Relaxed structures from a DFT study of the 180° domain wall on (11-20) in wurtzite Al0.750Sc0.125B0.125N

They can include metastable forms and reference structures, such as a clean host or a free molecule. Learned potentials proposed many of the starting structures, and made any amorphous part.

The alloy with the wall at one place (90 Al, 15 B, 120 N and 15 Sc atoms), relaxed in r2SCAN+rVV10:
240
Lattice="9.7332 0 0.015 0 10.7912 0.0009 -0.0386 2.9647 23.4597" pbc="T T T"
N 7.505 8.161 0.272
Al 2.239 4.777 0.735
Al 4.774 8.24 0.712
Al 9.373 8.213 0.661
N 2.796 8.273 0.715
N 0.265 9.981 0.695
N 7.607 3.026 0.837
Al 9.479 3.044 0.849
N 2.896 3.058 0.85
B 4.52 3.082 0.778
N 5.093 4.58 0.78
N 0.317 4.798 0.764
Al 7.014 4.791 0.776
Al 2.242 10.046 0.771
N 5.104 10.034 0.943
Sc 7.186 9.977 0.9
N 5.056 2.215 2.2
N 5.365 7.27 2.228
N 0.316 7.436 2.217
N 2.666 0.306 2.287
Al 4.592 0.334 2.322
Al 2.241 2.144 2.328
Al 6.944 2.175 2.347
Al 4.591 5.569 2.289
N 2.737 5.681 2.315
Al 9.441 5.694 2.326
Al 2.204 7.489 2.278
Sc 9.591 0.338 2.385
N 0.38 2.296 2.38
N 7.495 5.739 2.376
N 7.504 0.38 2.736
B 6.791 7.057 2.669
N 2.984 8.481 3.693
N 7.196 7.916 3.776
Al 4.955 8.358 3.777
N 2.714 2.993 3.906
Al 4.567 2.996 3.917
N 7.54 3.048 3.92
Al 9.441 3.059 3.945
Al 2.149 4.762 3.858
N 0.267 4.857 3.932
Sc 9.286 8.292 3.944
Al 2.224 10.167 3.862
N 5.387 10.294 3.887
N 5.083 4.827 3.996
Al 6.991 4.817 4.01
N 0.371 10.159 4.046
B 6.831 10.725 3.968
B 4.408 5.749 4.989
N 4.927 7.085 5.282
N 7.46 11.028 5.344
N 2.799 11.151 5.314
Al 2.144 2.101 5.432
N 2.986 5.459 5.403
Al 4.639 11.041 5.441
N 0.25 2.098 5.463
N 5.152 2.068 5.458
Al 7.019 2.12 5.47
Al 6.805 7.293 5.524
Sc 2.651 7.516 5.505
Al 9.412 11.089 5.492
N 7.562 5.58 5.606
Al 9.46 5.69 5.561
N 0.445 7.417 5.592
N 7.599 8.37 6.886
N 5.055 9.943 6.873
Al 2.229 4.757 7.019
Al 9.485 8.413 7.021
Al 6.91 10.094 7.007
Al 4.552 2.804 7.086
N 7.616 2.849 7.076
N 2.671 2.932 7.05
Al 9.485 2.972 7.07
N 0.31 4.771 7.06
N 0.22 10.248 7.063
Sc 2.336 10.305 7.105
Al 7.015 4.681 7.18
N 3.061 8.414 7.343
N 5.249 4.401 7.547
B 4.504 8.782 7.521
N 5.262 8.002 8.546
N 5.1 1.732 8.588
Al 6.97 1.944 8.602
N 2.584 5.732 8.583
Al 9.49 5.778 8.609
N 7.571 5.884 8.614
Sc 4.639 5.968 8.56
N 0.268 7.603 8.632
Al 7.104 7.721 8.574
N 0.258 2.122 8.66
Al 2.142 2.217 8.707
Al 2.137 7.538 8.72
N 7.557 10.915 8.745
Al 9.477 11.094 8.678
N 2.867 11.321 8.776
B 4.311 11.393 9.088
N 7.375 3.188 10.007
Al 9.378 3.114 10.137
Sc 4.889 3.282 10.105
B 7.335 10.203 10.088
N 2.789 3.112 10.213
N 0.214 4.861 10.154
Al 2.173 4.861 10.179
Al 7.007 5.056 10.18
N 2.729 8.405 10.239
Al 4.641 8.598 10.193
Al 9.556 8.561 10.204
N 7.579 8.717 10.17
N 0.466 10.282 10.154
N 4.622 10.455 10.178
Al 2.441 10.262 10.267
N 5.114 5.273 10.455
N 7.089 10.961 11.341
Al 5.236 11.139 11.743
Sc 7.422 2.176 11.779
N 9.534 2.209 11.771
Al 0.345 5.819 11.774
N 2.218 5.817 11.768
N 7.027 5.89 11.831
Al 2.927 7.504 11.84
N 4.876 7.577 11.807
Al 7.641 7.612 11.833
N 9.531 7.58 11.781
Al 0.48 11.251 11.751
Al 2.959 2.233 11.855
B 5.367 5.964 11.854
N 2.39 11.263 11.871
N 4.983 2.232 12.078
N 4.783 5.317 13.149
Al 2.959 4.974 13.245
N 9.636 10.236 13.205
Al 0.421 3.186 13.254
N 2.31 3.197 13.273
N 9.468 4.925 13.299
Al 0.391 8.453 13.312
Sc 7.604 10.211 13.273
B 5.471 2.791 13.425
Al 7.578 4.996 13.362
Al 5.324 8.413 13.436
N 2.322 8.477 13.356
Al 2.913 10.286 13.364
N 4.874 10.257 13.378
N 6.896 3.229 13.507
N 7.182 8.245 13.557
N 4.808 2.347 14.698
Al 2.887 2.283 14.791
N 9.567 2.399 14.846
Al 0.343 5.827 14.835
N 2.256 5.817 14.818
Al 5.315 5.854 14.83
N 7.206 5.991 14.929
B 7.718 7.516 14.856
Al 2.835 7.576 14.927
N 9.346 7.599 14.89
Sc 0.314 11.196 14.95
N 2.453 11.255 14.881
Al 5.352 11.311 14.927
N 7.234 11.346 14.922
Al 7.726 2.339 14.955
N 4.738 7.692 15.075
N 2.293 3.171 16.316
B 5.475 7.999 16.333
N 6.968 8.294 16.28
Al 5.338 3.133 16.388
Al 0.406 3.186 16.411
Al 2.838 4.941 16.375
N 4.731 4.905 16.37
N 9.601 4.973 16.437
N 2.138 8.392 16.418
Al 0.269 8.483 16.43
N 7.197 3.202 16.499
Al 7.731 5.01 16.471
Sc 3.122 10.211 16.538
N 9.274 10.183 16.57
Al 7.297 10.271 16.555
N 5.167 10.654 16.654
N 4.76 7.622 17.618
Al 5.274 5.806 17.934
Al 2.813 7.586 17.944
N 4.923 12.94 17.945
Al 0.417 5.835 17.967
N 2.316 5.805 17.983
N 7.129 5.879 18.023
N 9.57 7.612 18.035
Al 7.692 7.675 17.981
N 2.071 11.06 18.049
Al 0.215 11.155 17.989
Sc 2.823 12.965 18.024
N 9.593 13.011 17.965
B 5.426 11.349 18.053
Al 7.671 13.012 18.057
N 7.073 11.198 18.28
N 4.671 10.645 19.311
N 9.524 4.901 19.446
Sc 5.167 8.677 19.379
Al 0.359 3.148 19.521
Al 5.318 3.136 19.516
Al 0.392 8.605 19.52
N 7.218 8.778 19.482
N 7.176 3.156 19.6
Al 2.883 5.029 19.59
N 4.764 4.979 19.573
Al 7.664 4.969 19.566
Al 2.813 10.36 19.571
B 7.721 10.354 19.584
N 9.342 10.352 19.551
N 2.232 3.285 19.661
N 2.427 8.466 19.656
N 7.266 11.054 21.022
Al 0.278 11.249 21.046
Al 5.367 11.249 20.988
N 4.681 12.989 20.974
Sc 0.392 5.904 21.094
N 7.16 5.991 21.108
N 2.465 6.119 21.112
B 2.943 7.678 21.113
N 4.528 7.701 21.123
Al 7.687 7.833 21.067
N 9.519 7.796 21.065
N 2.175 11.271 21.074
Al 2.811 13.049 21.094
Al 7.697 12.986 21.147
N 9.574 13.066 21.11
Al 5.249 5.978 21.163
N 2.342 8.499 22.43
Al 0.411 8.607 22.545
Al 2.837 10.328 22.534
B 7.766 10.283 22.5
N 9.432 10.277 22.513
N 4.7 10.366 22.494
Al 0.409 3.181 22.614
N 7.144 3.24 22.605
Al 5.215 8.61 22.594
N 7.14 8.751 22.607
N 2.408 3.272 22.651
Sc 5.061 3.263 22.68
Al 7.641 5.016 22.673
Al 2.883 5.136 22.678
N 9.587 4.923 22.809
N 4.778 5.285 22.864

The alloy with the wall at one place (90 Al, 15 B, 120 N and 15 Sc atoms), relaxed in r2SCAN+rVV10:
240
Lattice="9.7332 0 0 0 10.7912 0 -0.0024 2.9666 23.4595" pbc="T T T"
N 7.509 8.178 0.263
Al 9.377 8.229 0.639
Al 2.247 4.795 0.727
N 2.8 8.292 0.704
Al 4.776 8.257 0.702
N 0.269 9.997 0.689
N 7.614 3.045 0.825
N 2.902 3.077 0.839
B 4.527 3.099 0.767
Al 9.485 3.061 0.827
N 5.099 4.598 0.769
N 0.326 4.814 0.757
Al 7.02 4.809 0.764
Al 2.246 10.064 0.764
Sc 7.19 9.992 0.893
N 5.108 10.051 0.934
N 5.065 2.234 2.182
N 5.375 7.289 2.212
N 0.325 7.452 2.207
N 2.674 0.328 2.275
Al 4.6 0.353 2.312
Al 2.248 2.164 2.316
Al 6.954 2.195 2.335
Al 4.601 5.59 2.279
N 2.748 5.702 2.304
Al 9.452 5.71 2.303
Al 2.212 7.508 2.268
Sc 9.595 0.356 2.363
N 0.388 2.313 2.373
N 7.507 5.759 2.359
B 6.804 7.079 2.648
N 7.511 0.401 2.723
N 2.994 8.506 3.676
N 7.213 7.941 3.75
Al 4.966 8.378 3.758
Al 2.232 10.189 3.849
N 2.727 3.017 3.888
Al 4.581 3.019 3.894
N 7.555 3.071 3.904
Al 9.453 3.079 3.925
Al 2.165 4.786 3.852
N 0.284 4.874 3.925
Sc 9.3 8.31 3.919
N 5.398 10.31 3.875
N 5.098 4.85 3.983
Al 7.008 4.84 3.993
N 0.38 10.18 4.04
B 6.843 10.744 3.958
B 4.428 5.772 4.987
N 4.945 7.115 5.258
N 7.47 11.044 5.332
N 2.806 11.178 5.299
Al 2.147 2.126 5.408
N 5.175 2.082 5.419
N 2.999 5.49 5.391
Al 4.648 11.062 5.424
N 0.255 2.122 5.468
Al 7.042 2.137 5.452
Al 9.495 5.708 5.54
Al 6.822 7.317 5.498
Sc 2.673 7.541 5.488
Al 9.426 11.104 5.476
N 7.597 5.609 5.58
N 0.47 7.437 5.576
N 7.616 8.399 6.854
N 5.033 9.972 6.871
Al 4.574 2.86 7.013
N 2.703 2.964 7.009
Al 2.303 4.802 7.043
Al 9.5 8.43 6.987
Al 6.899 10.122 7.012
N 7.624 2.89 7.064
Al 9.499 3.001 7.073
Al 6.999 4.701 7.125
N 0.363 4.794 7.07
N 0.264 10.255 7.062
Sc 2.363 10.321 7.091
N 3.059 8.433 7.342
N 5.21 4.497 7.385
B 4.503 8.793 7.514
N 5.06 1.773 8.499
Al 7.17 7.722 8.536
N 5.278 8.015 8.505
Al 6.965 1.935 8.561
N 0.323 2.123 8.649
Al 2.199 2.21 8.612
N 2.686 5.771 8.627
Al 9.485 5.782 8.56
N 7.506 5.864 8.584
Sc 4.811 5.972 8.611
N 0.236 7.578 8.593
N 7.544 10.953 8.65
Al 9.407 11.139 8.601
Al 2.145 7.544 8.689
N 2.866 11.318 8.795
B 4.336 11.427 9.015
N 7.087 3.125 10.001
Sc 5.025 3.164 10.142
N 4.676 10.512 10.148
Al 0.425 3.125 10.237
N 2.482 3.143 10.241
Al 7.606 4.887 10.18
N 9.538 4.873 10.213
N 7.306 8.674 10.217
Al 5.386 8.776 10.205
B 7.799 10.201 10.203
Al 2.838 5 10.312
Al 0.246 8.5 10.255
N 2.167 8.534 10.278
Al 2.812 10.245 10.315
N 9.43 10.278 10.251
N 4.738 5.137 10.565
N 7.159 10.989 11.426
Sc 7.586 2.188 11.708
N 6.923 5.734 11.74
Al 0.355 5.815 11.746
N 4.734 7.973 11.705
Al 0.407 11.186 11.747
N 9.668 2.216 11.769
B 5.392 5.511 11.847
N 2.209 5.899 11.771
Al 7.571 7.542 11.786
N 9.458 7.548 11.771
Al 2.918 7.659 11.766
N 2.319 11.216 11.81
Al 5.312 11.157 11.77
Al 2.895 2.215 11.864
N 4.894 2.214 12.085
N 4.774 5.294 13.155
N 9.619 10.221 13.229
Al 0.438 3.195 13.299
N 2.317 3.224 13.285
N 9.465 4.926 13.274
Al 2.924 5.015 13.259
Al 0.351 8.434 13.317
Sc 7.587 10.177 13.318
B 5.466 2.734 13.408
Al 7.573 4.956 13.351
N 2.279 8.498 13.363
Al 5.274 8.452 13.387
Al 2.895 10.294 13.361
N 4.866 10.32 13.42
N 6.894 3.173 13.457
N 7.132 8.18 13.516
N 4.814 2.359 14.704
Al 2.896 2.3 14.798
N 9.55 2.407 14.842
Al 0.324 5.836 14.833
N 2.241 5.834 14.82
Al 5.315 5.874 14.827
B 7.69 7.501 14.825
N 7.198 5.966 14.909
Al 2.813 7.598 14.914
N 9.314 7.596 14.875
N 2.431 11.285 14.861
Al 7.709 2.33 14.951
N 4.716 7.698 15.046
Sc 0.298 11.202 14.962
Al 5.353 11.325 14.956
N 7.232 11.34 14.961
N 2.287 3.185 16.317
B 5.456 8.008 16.311
N 6.946 8.296 16.26
Al 0.399 3.194 16.417
Al 5.335 3.151 16.388
N 4.723 4.921 16.36
Al 2.83 4.956 16.376
N 9.595 4.981 16.42
N 2.122 8.403 16.412
Al 0.254 8.485 16.426
N 7.191 3.211 16.49
Al 7.726 5.012 16.467
Sc 3.098 10.228 16.519
N 9.268 10.182 16.567
Al 7.296 10.273 16.569
N 5.138 10.662 16.672
N 4.748 7.633 17.601
Al 5.266 5.821 17.926
Al 2.804 7.601 17.935
N 4.922 12.958 17.942
N 9.585 13.019 17.949
Al 0.411 5.845 17.964
N 2.309 5.819 17.979
N 7.121 5.887 18.012
N 9.559 7.617 18.017
Al 7.68 7.682 17.969
N 2.067 11.074 18.042
Al 0.211 11.164 17.991
Sc 2.825 12.976 18.023
B 5.414 11.357 18.058
Al 7.662 13.02 18.052
N 7.066 11.208 18.281
N 4.666 10.662 19.316
N 9.52 4.91 19.426
Sc 5.16 8.693 19.363
Al 0.355 3.159 19.518
Al 5.316 3.153 19.513
Al 0.386 8.616 19.513
N 7.213 8.789 19.471
N 9.338 10.363 19.536
N 7.173 3.169 19.594
Al 2.88 5.044 19.585
N 4.761 4.995 19.565
Al 7.66 4.982 19.559
N 2.422 8.481 19.646
Al 2.809 10.373 19.565
B 7.717 10.368 19.581
N 2.229 3.299 19.656
N 9.518 7.808 21.044
N 7.266 11.067 21.017
Al 0.277 11.262 21.042
Al 5.366 11.265 20.986
N 4.681 13.005 20.97
Sc 0.391 5.917 21.087
N 7.159 6.005 21.098
N 2.465 6.136 21.104
B 2.942 7.694 21.104
N 4.528 7.719 21.109
Al 7.685 7.847 21.057
N 2.174 11.287 21.067
Al 7.697 12.999 21.142
Al 2.811 13.065 21.09
N 9.573 13.079 21.091
Al 5.249 5.995 21.153
N 2.344 8.515 22.419
Al 0.414 8.62 22.538
Al 2.838 10.344 22.526
B 7.768 10.298 22.492
N 9.434 10.29 22.493
N 4.701 10.38 22.487
Al 0.41 3.197 22.609
N 2.409 3.29 22.643
N 7.146 3.256 22.599
Al 5.217 8.626 22.584
N 7.142 8.768 22.596
Sc 5.065 3.281 22.674
Al 7.643 5.032 22.664
Al 2.886 5.153 22.67
N 9.59 4.939 22.786
N 4.781 5.303 22.851

The alloy with the wall at one place (90 Al, 15 B, 120 N and 15 Sc atoms), relaxed in r2SCAN+rVV10:
240
Lattice="9.7332 0 0 0 10.7912 0 -0.0024 2.9666 23.4595" pbc="T T T"
N 7.511 8.171 0.265
Al 9.38 8.226 0.634
Al 2.246 4.791 0.724
N 2.8 8.287 0.705
Al 4.774 8.252 0.704
N 0.274 9.992 0.691
N 7.617 3.043 0.831
N 2.903 3.074 0.845
B 4.527 3.096 0.772
Al 9.488 3.059 0.826
N 5.102 4.594 0.774
N 0.325 4.812 0.754
Al 7.022 4.806 0.764
Al 2.25 10.06 0.766
N 5.107 10.046 0.94
Sc 7.189 9.984 0.898
N 5.064 2.23 2.195
N 5.368 7.284 2.219
N 0.324 7.45 2.208
N 2.675 0.322 2.284
Al 4.599 0.35 2.314
Al 2.251 2.159 2.32
Al 6.953 2.192 2.336
Al 4.598 5.585 2.28
N 2.746 5.696 2.303
Al 9.451 5.709 2.297
Al 2.211 7.503 2.266
Sc 9.597 0.356 2.356
N 0.392 2.312 2.371
N 7.505 5.762 2.36
B 6.798 7.08 2.649
N 7.511 0.399 2.723
N 2.994 8.495 3.681
Al 2.165 4.778 3.845
N 7.198 7.949 3.753
Al 4.965 8.372 3.766
N 2.73 3.009 3.897
Al 4.583 3.016 3.908
N 7.55 3.071 3.906
Al 9.451 3.078 3.917
N 0.285 4.872 3.917
Sc 9.291 8.309 3.913
Al 2.229 10.179 3.855
N 5.396 10.307 3.878
N 5.093 4.85 3.988
Al 7.003 4.841 3.987
N 0.378 10.172 4.032
B 6.843 10.744 3.956
B 4.425 5.758 5.002
N 4.94 7.105 5.291
N 7.473 11.049 5.328
N 2.8 11.159 5.316
N 0.265 2.115 5.448
Al 2.155 2.112 5.413
N 5.165 2.074 5.443
N 2.987 5.479 5.395
Al 4.643 11.062 5.416
Al 7.032 2.139 5.453
Al 9.487 5.712 5.524
Al 6.824 7.325 5.502
Sc 2.647 7.54 5.486
Al 9.432 11.103 5.464
N 7.602 5.625 5.557
N 0.454 7.441 5.585
N 7.599 8.412 6.874
N 5.038 9.998 6.876
N 2.693 2.921 7.046
N 7.637 2.897 7.046
Al 9.505 2.983 7.04
Al 2.235 4.764 7.005
Al 9.492 8.442 6.994
Al 6.9 10.143 6.993
Al 4.582 2.847 7.057
Al 7.047 4.72 7.105
N 0.327 4.785 7.051
N 0.26 10.268 7.052
Sc 2.395 10.373 7.148
N 5.255 4.491 7.307
N 3.049 8.463 7.315
B 4.497 8.818 7.495
Sc 4.646 6 8.367
N 5.239 8.029 8.512
N 5.129 1.845 8.608
Al 7 2.03 8.591
N 0.287 2.107 8.636
N 2.602 5.786 8.556
Al 9.502 5.803 8.571
N 7.572 5.893 8.558
N 0.26 7.635 8.632
Al 7.089 7.741 8.554
Al 9.399 11.102 8.61
Al 2.188 2.19 8.692
Al 2.142 7.603 8.7
N 7.505 10.978 8.672
N 3.037 11.285 8.927
B 4.514 11.41 9.11
N 7.453 3.236 9.994
Al 9.416 3.136 10.105
Al 6.998 5.069 10.131
N 0.377 10.281 10.122
B 6.954 10.375 10.073
N 5.26 10.495 10.118
N 2.678 3.144 10.199
Sc 4.76 3.259 10.239
N 0.298 4.909 10.163
Al 2.186 4.93 10.165
N 2.791 8.53 10.22
Al 9.416 8.542 10.199
Al 4.668 8.663 10.169
N 7.486 8.675 10.198
N 5.119 5.328 10.329
Al 2.225 10.297 10.295
B 4.462 6.166 11.325
N 7.489 11.077 11.329
N 2.986 5.9 11.633
Al 9.399 11.162 11.578
N 0.102 2.207 11.707
Al 2.158 2.193 11.718
N 7.606 5.845 11.662
Al 9.461 5.837 11.68
N 5.051 7.531 11.7
Al 6.988 7.548 11.708
N 0.341 7.578 11.677
Al 2.245 7.62 11.748
Sc 7.224 2.282 11.822
N 2.798 11.231 11.79
Al 4.728 11.332 11.818
N 5.164 2.336 12.028
N 9.522 10.214 13.145
Al 0.376 3.227 13.33
N 2.242 3.189 13.251
Al 3.04 4.873 13.277
N 9.528 4.962 13.306
Al 0.315 8.476 13.335
Sc 7.427 10.176 13.257
Al 7.606 5.037 13.372
Al 5.222 8.379 13.448
N 2.302 8.513 13.393
N 4.897 10.243 13.39
Al 2.883 10.286 13.388
B 5.415 3.24 13.5
N 4.853 4.676 13.481
N 7.107 8.169 13.496
N 6.996 3.311 13.576
N 4.815 2.355 14.732
Al 2.908 2.294 14.756
Al 0.368 5.845 14.833
N 2.279 5.809 14.779
B 7.671 7.504 14.844
N 2.387 11.277 14.847
N 9.536 2.399 14.858
Al 5.324 5.721 14.908
N 7.201 5.994 14.938
Al 2.82 7.563 14.923
N 9.314 7.607 14.863
Sc 0.227 11.195 14.889
N 7.242 11.342 14.925
Al 5.361 11.365 14.93
Al 7.697 2.352 14.977
N 4.715 7.576 15.046
N 6.942 8.288 16.243
N 2.284 3.175 16.297
B 5.462 7.954 16.311
Al 5.318 3.111 16.419
Al 0.406 3.187 16.415
Al 2.843 4.936 16.38
N 9.61 4.984 16.416
N 2.137 8.394 16.407
Al 0.264 8.495 16.421
N 7.185 3.204 16.534
N 4.726 4.883 16.477
Al 7.739 5.002 16.48
Sc 3.09 10.241 16.505
N 9.269 10.189 16.544
Al 7.281 10.278 16.551
N 5.143 10.66 16.649
N 4.76 7.618 17.602
Al 2.814 7.592 17.935
Al 0.416 5.844 17.966
N 2.31 5.814 17.982
Al 5.283 5.807 17.976
N 7.137 5.888 18.03
N 9.566 7.621 18.007
Al 7.688 7.682 17.966
N 2.072 11.066 18.043
Al 0.216 11.162 17.974
N 4.909 12.924 17.974
Sc 2.81 12.978 18.012
N 9.597 13.018 17.958
B 5.408 11.352 18.058
Al 7.673 13.014 18.07
N 7.069 11.199 18.277
N 4.673 10.642 19.319
N 9.527 4.908 19.431
Sc 5.166 8.681 19.364
Al 5.316 3.137 19.526
Al 0.363 3.156 19.523
Al 0.393 8.615 19.507
N 7.219 8.784 19.468
N 9.343 10.36 19.525
N 7.175 3.162 19.61
Al 2.884 5.039 19.591
N 4.765 4.983 19.604
Al 7.668 4.974 19.571
N 2.429 8.472 19.646
Al 2.817 10.366 19.563
B 7.721 10.361 19.573
N 2.236 3.295 19.661
N 9.523 7.807 21.039
N 7.271 11.06 21.019
Al 0.28 11.257 21.035
Al 5.37 11.252 20.987
N 4.685 12.99 20.986
Sc 0.394 5.915 21.091
N 7.167 6.001 21.109
N 2.466 6.132 21.11
B 2.946 7.687 21.105
N 4.532 7.711 21.115
Al 7.69 7.842 21.056
N 2.177 11.28 21.065
Al 2.816 13.056 21.091
N 9.577 13.074 21.095
Al 5.256 5.989 21.171
Al 7.7 12.992 21.152
N 2.346 8.511 22.421
Al 0.417 8.619 22.533
Al 2.84 10.339 22.525
B 7.77 10.294 22.489
N 9.437 10.287 22.489
N 4.703 10.373 22.493
Al 0.416 3.192 22.61
N 2.414 3.285 22.648
N 7.149 3.251 22.609
Al 5.219 8.621 22.586
N 7.145 8.763 22.596
Sc 5.067 3.276 22.678
Al 7.649 5.026 22.671
Al 2.888 5.149 22.674
N 9.594 4.933 22.792
N 4.782 5.299 22.866

The alloy with the wall at one place (90 Al, 15 B, 120 N and 15 Sc atoms), relaxed in r2SCAN+rVV10:
240
Lattice="9.7332 0 0 0 10.7912 0 -0.0024 2.9666 23.4595" pbc="T T T"
N 7.503 8.185 0.284
Al 9.372 8.235 0.646
Al 2.242 4.798 0.731
N 2.796 8.295 0.708
Al 4.773 8.262 0.703
N 0.268 10.001 0.692
N 7.608 3.05 0.83
N 2.898 3.08 0.847
B 4.519 3.108 0.765
Al 9.479 3.065 0.826
N 5.09 4.601 0.772
N 0.322 4.816 0.761
Al 7.008 4.813 0.773
Al 2.244 10.067 0.769
Sc 7.183 10.003 0.894
N 5.101 10.056 0.937
N 5.061 2.231 2.194
N 5.367 7.286 2.214
N 0.32 7.451 2.21
N 2.67 0.324 2.286
Al 4.595 0.353 2.316
Al 2.247 2.161 2.32
Al 6.949 2.194 2.337
Al 4.594 5.588 2.283
N 2.742 5.699 2.311
Al 9.447 5.708 2.303
Al 2.207 7.506 2.268
Sc 9.594 0.356 2.362
N 0.387 2.312 2.369
N 7.501 5.76 2.367
B 6.796 7.08 2.65
N 7.508 0.4 2.726
N 2.991 8.497 3.678
Al 2.16 4.774 3.85
N 7.198 7.944 3.756
Al 4.96 8.371 3.761
N 2.727 3.004 3.9
Al 4.58 3.012 3.909
N 7.549 3.065 3.909
Al 9.45 3.072 3.918
N 0.28 4.866 3.919
Sc 9.288 8.305 3.915
Al 2.229 10.177 3.856
N 5.395 10.305 3.877
N 5.093 4.843 3.988
Al 7.001 4.834 3.992
N 0.378 10.168 4.031
B 6.841 10.739 3.956
B 4.42 5.76 4.991
N 4.934 7.105 5.268
N 7.472 11.038 5.332
N 2.805 11.154 5.317
N 0.264 2.105 5.449
Al 2.155 2.105 5.415
N 5.168 2.07 5.447
N 2.992 5.468 5.396
Al 4.648 11.052 5.423
Al 7.036 2.131 5.457
Al 9.484 5.698 5.53
Al 6.814 7.312 5.499
Sc 2.65 7.53 5.481
Al 9.431 11.093 5.464
N 7.59 5.609 5.572
N 0.453 7.425 5.574
N 7.601 8.389 6.871
N 5.042 9.973 6.878
Al 9.51 2.975 7.043
N 0.344 4.771 7.047
Al 2.265 4.757 7.016
Al 9.497 8.42 6.985
Al 6.903 10.119 6.996
N 0.261 10.247 7.043
Al 4.584 2.827 7.066
N 2.697 2.904 7.051
N 7.638 2.885 7.055
Al 7.025 4.705 7.122
Sc 2.398 10.362 7.143
N 3.043 8.456 7.302
N 5.241 4.465 7.397
B 4.494 8.786 7.488
Al 7.085 7.709 8.539
N 5.23 7.986 8.505
N 5.143 1.808 8.603
Al 7.01 1.995 8.589
N 0.29 2.079 8.635
N 2.63 5.763 8.571
Al 9.501 5.771 8.566
Sc 4.687 5.938 8.554
N 7.565 5.857 8.582
N 0.273 7.597 8.61
Al 9.403 11.077 8.599
Al 2.187 2.169 8.692
Al 2.16 7.57 8.684
N 7.513 10.948 8.684
N 3.049 11.268 8.928
B 4.527 11.378 9.118
N 7.471 3.149 10.031
Al 9.432 3.093 10.116
N 0.292 4.871 10.14
N 0.385 10.25 10.097
B 7.009 10.301 10.082
N 5.257 10.47 10.141
N 2.668 3.123 10.203
Sc 4.732 3.225 10.204
Al 2.193 4.925 10.18
Al 7.036 4.998 10.162
N 2.792 8.497 10.2
Al 9.441 8.507 10.16
Al 4.671 8.615 10.178
N 7.507 8.66 10.163
Al 2.226 10.255 10.256
N 5.173 5.213 10.472
N 7.582 10.992 11.368
Al 9.457 11.125 11.58
N 0.195 2.178 11.732
Al 2.139 2.186 11.732
N 7.676 5.825 11.677
Al 9.53 5.784 11.696
N 2.955 5.855 11.668
Al 6.966 7.544 11.671
N 0.377 7.557 11.655
Al 2.277 7.588 11.743
N 5.099 7.604 11.727
Sc 7.118 2.176 11.819
B 4.576 5.922 11.763
N 2.713 11.176 11.8
Al 4.609 11.188 11.849
N 5.039 2.22 12.062
N 5.032 5.327 13.129
N 0.133 10.171 13.139
N 2.89 3.08 13.213
N 0.53 4.926 13.169
Al 2.522 4.933 13.235
Al 6.894 5.017 13.167
Al 9.533 8.36 13.212
B 4.362 2.707 13.286
Al 9.521 3.263 13.257
N 7.622 8.117 13.344
N 2.714 8.496 13.326
Al 4.654 8.522 13.339
Sc 7.287 10.132 13.271
Al 2.106 10.258 13.299
N 7.639 3.355 13.362
N 5.189 10.289 13.362
B 7.931 7.234 14.5
N 4.724 2.323 14.689
Al 0.495 5.771 14.846
N 7.207 5.989 14.83
N 2.237 11.242 14.846
Al 2.753 2.213 14.885
Al 7.749 2.41 14.948
N 9.643 2.424 14.886
N 2.382 5.84 14.88
Al 5.241 5.983 14.851
N 9.408 7.468 14.871
Al 5.402 11.369 14.914
N 7.329 11.387 14.916
Al 2.836 7.608 14.977
Sc 0.07 11.206 14.96
N 4.742 7.785 15.097
Al 5.3 3.159 16.348
N 2.295 3.196 16.369
N 4.763 4.948 16.368
Al 2.888 4.951 16.428
N 9.598 4.981 16.402
Al 7.721 5.051 16.422
B 5.438 8.094 16.413
N 2.086 8.405 16.424
Al 0.228 8.469 16.436
Al 0.415 3.201 16.462
N 7.163 3.244 16.46
N 6.821 8.497 16.526
Sc 3.043 10.25 16.465
N 9.241 10.161 16.595
Al 7.28 10.304 16.614
N 5.066 10.796 16.63
N 4.666 7.621 17.645
Al 5.272 5.845 17.943
Al 0.394 5.85 17.964
N 2.288 5.819 17.995
N 7.127 5.918 17.996
Al 2.771 7.608 17.963
N 9.544 7.623 18.033
Al 7.662 7.739 18.013
N 2.051 11.076 18.035
Al 0.199 11.17 17.997
B 5.386 11.416 18.04
N 4.938 13.018 17.952
N 9.553 13.023 17.96
Al 7.627 13.051 18.048
Sc 2.858 12.96 18.062
N 7.035 11.246 18.286
N 4.641 10.696 19.299
N 9.512 4.917 19.425
Sc 5.169 8.727 19.351
Al 0.342 3.164 19.523
Al 5.318 3.189 19.526
Al 0.367 8.628 19.53
N 7.215 8.816 19.544
N 9.326 10.378 19.548
N 7.171 3.199 19.6
N 4.753 5.015 19.575
Al 7.656 5.009 19.551
Al 2.872 5.052 19.595
Al 2.791 10.376 19.561
B 7.706 10.379 19.615
N 2.218 3.305 19.663
N 2.391 8.493 19.665
N 7.255 11.091 21.032
Al 5.354 11.283 20.979
N 4.672 13.024 20.971
Sc 0.386 5.924 21.087
N 7.151 6.021 21.101
N 2.458 6.146 21.112
B 2.931 7.712 21.104
N 4.519 7.744 21.101
N 9.513 7.812 21.063
Al 7.681 7.86 21.092
Al 0.269 11.274 21.052
N 2.166 11.297 21.069
Al 7.69 13.018 21.143
Al 2.803 13.074 21.098
N 9.566 13.089 21.099
Al 5.239 6.019 21.154
N 2.341 8.526 22.43
Al 0.412 8.631 22.548
B 7.758 10.31 22.51
N 9.425 10.298 22.501
Al 2.833 10.354 22.527
N 4.695 10.396 22.484
Al 0.406 3.205 22.614
N 7.137 3.267 22.603
Al 5.209 8.639 22.584
N 7.132 8.782 22.621
N 2.405 3.299 22.653
Sc 5.056 3.294 22.678
Al 7.635 5.042 22.663
Al 2.879 5.163 22.673
N 9.582 4.945 22.787
N 4.774 5.317 22.853
